Relaxed crystal structures

Th4Ge3N2 (I4/mmm), relaxed in r2SCAN:
{"group": "I4/mmm", "cell": {"a": 4.025, "c": 25.496}, "sites": [["Th", "4e", 0, 0, 0.4369], ["Th", "4e", 0, 0, 0.2959], ["Ge", "2a", 0, 0, 0], ["Ge", "4e", 0, 0, 0.1137], ["N", "4d", 0, 0.5, 0.25]]}

Th3Bi2N2 (C2/m), relaxed in r2SCAN:
{"group": "C2/m", "cell": {"a": 12.927, "b": 4.204, "c": 7.89, "beta": 123.01}, "sites": [["Th", "2a", 0, 0, 0], ["Th", "4i", 0.1958, 0, 0.7732], ["Bi", "4i", 0.4279, 0, 0.644], ["N", "4i", 0.2037, 0, 0.0752]]}

Th3Bi2N2 (I4/mmm), relaxed in r2SCAN:
{"group": "I4/mmm", "cell": {"a": 4.054, "c": 21.831}, "sites": [["Th", "2a", 0, 0, 0], ["Th", "4e", 0, 0, 0.1971], ["Bi", "4e", 0, 0, 0.4115], ["N", "4d", 0, 0.5, 0.25]]}
